Relaxed point defects in PdSeK (P21/c)

Each is one defect in a periodic cell, named by the atoms that it adds and removes. Nearby atoms may have rearranged, and its site needn't be the most stable one. Unless it was free, the lattice is the bulk crystal's, which may come from another functional.

One Se vacancy (K24Pd24Se23), relaxed in r2SCAN:
71
Lattice="10.0762 -7.8374 2.9529 10.0762 7.8374 2.9529 -29.0636 0 3.9932" pbc="T T T"
Pd -0.434 -0.853 0.711
Pd -5.87 0.897 1.479
K 6.637 -0.487 2.06
Pd 4.523 -3.047 2.327
Se -1.447 -2.375 2.28
Pd 4.548 4.8 2.335
Pd -0.824 -4.704 2.898
K -4.576 -3.447 2.892
Pd -0.79 2.965 2.921
Se -12.828 -1.407 3.048
Se 5.192 2.527 3.038
Se 5.289 -5.269 3.053
Pd -6.79 -0.853 3.182
K -3.024 0.475 3.266
K 11.769 -3.217 3.645
K 11.707 4.407 3.562
Se 3.442 -1.389 3.707
Pd -12.203 0.875 3.738
Se 3.491 6.491 3.704
Pd 9.555 -0.855 3.774
K -15.952 -0.489 3.769
Se -6.093 1.402 3.916
K -14.324 3.461 4.034
K 0.377 7.355 4.341
Pd 4.155 0.844 4.432
K 0.407 -0.528 4.494
Se 10.279 1.389 4.509
Se -7.825 -2.551 4.557
Se -7.824 5.244 4.619
K 2.059 -4.38 4.714
Pd -1.752 -3.035 4.674
K 2.084 3.499 4.732
Pd -1.685 4.723 4.664
K -25.936 0.532 4.805
Se -17.401 2.546 4.752
K 16.718 -0.433 5.037
Se 8.595 -2.645 5.113
K -10.942 -3.469 5.216
Se -1.046 -5.293 5.32
Pd -7.098 -4.788 5.281
K -9.343 0.466 5.35
Se -0.916 2.418 5.317
K -10.969 4.424 5.253
Se -19.315 -1.356 5.357
Pd -7.073 3.028 5.419
K -9.272 -7.335 5.51
Pd -13.09 -0.85 5.473
K 5.491 -3.456 5.875
Se -2.814 -1.382 6.058
K 7.116 0.431 6.124
Pd -18.549 0.875 6.064
Se -12.393 -6.44 6.224
Pd 3.29 -0.911 6.163
Se -12.413 1.419 6.173
K -20.608 -4.542 6.294
K -20.753 3.411 6.397
K -5.899 -0.497 6.686
Pd -2.068 0.843 6.763
Se -14.179 -2.509 6.853
Se 4.023 1.353 6.859
Se -14.275 5.319 6.852
Pd -8.089 -3.062 6.979
K -4.187 3.447 6.997
Pd -8.066 4.801 7.051
Pd -13.52 -4.772 7.566
Pd -13.501 3.084 7.559
K -15.653 0.555 7.811
Se -7.253 2.638 7.922
Se -9.423 -1.513 8.267
Pd -3.078 -0.839 8.479
Pd -8.451 0.659 8.489
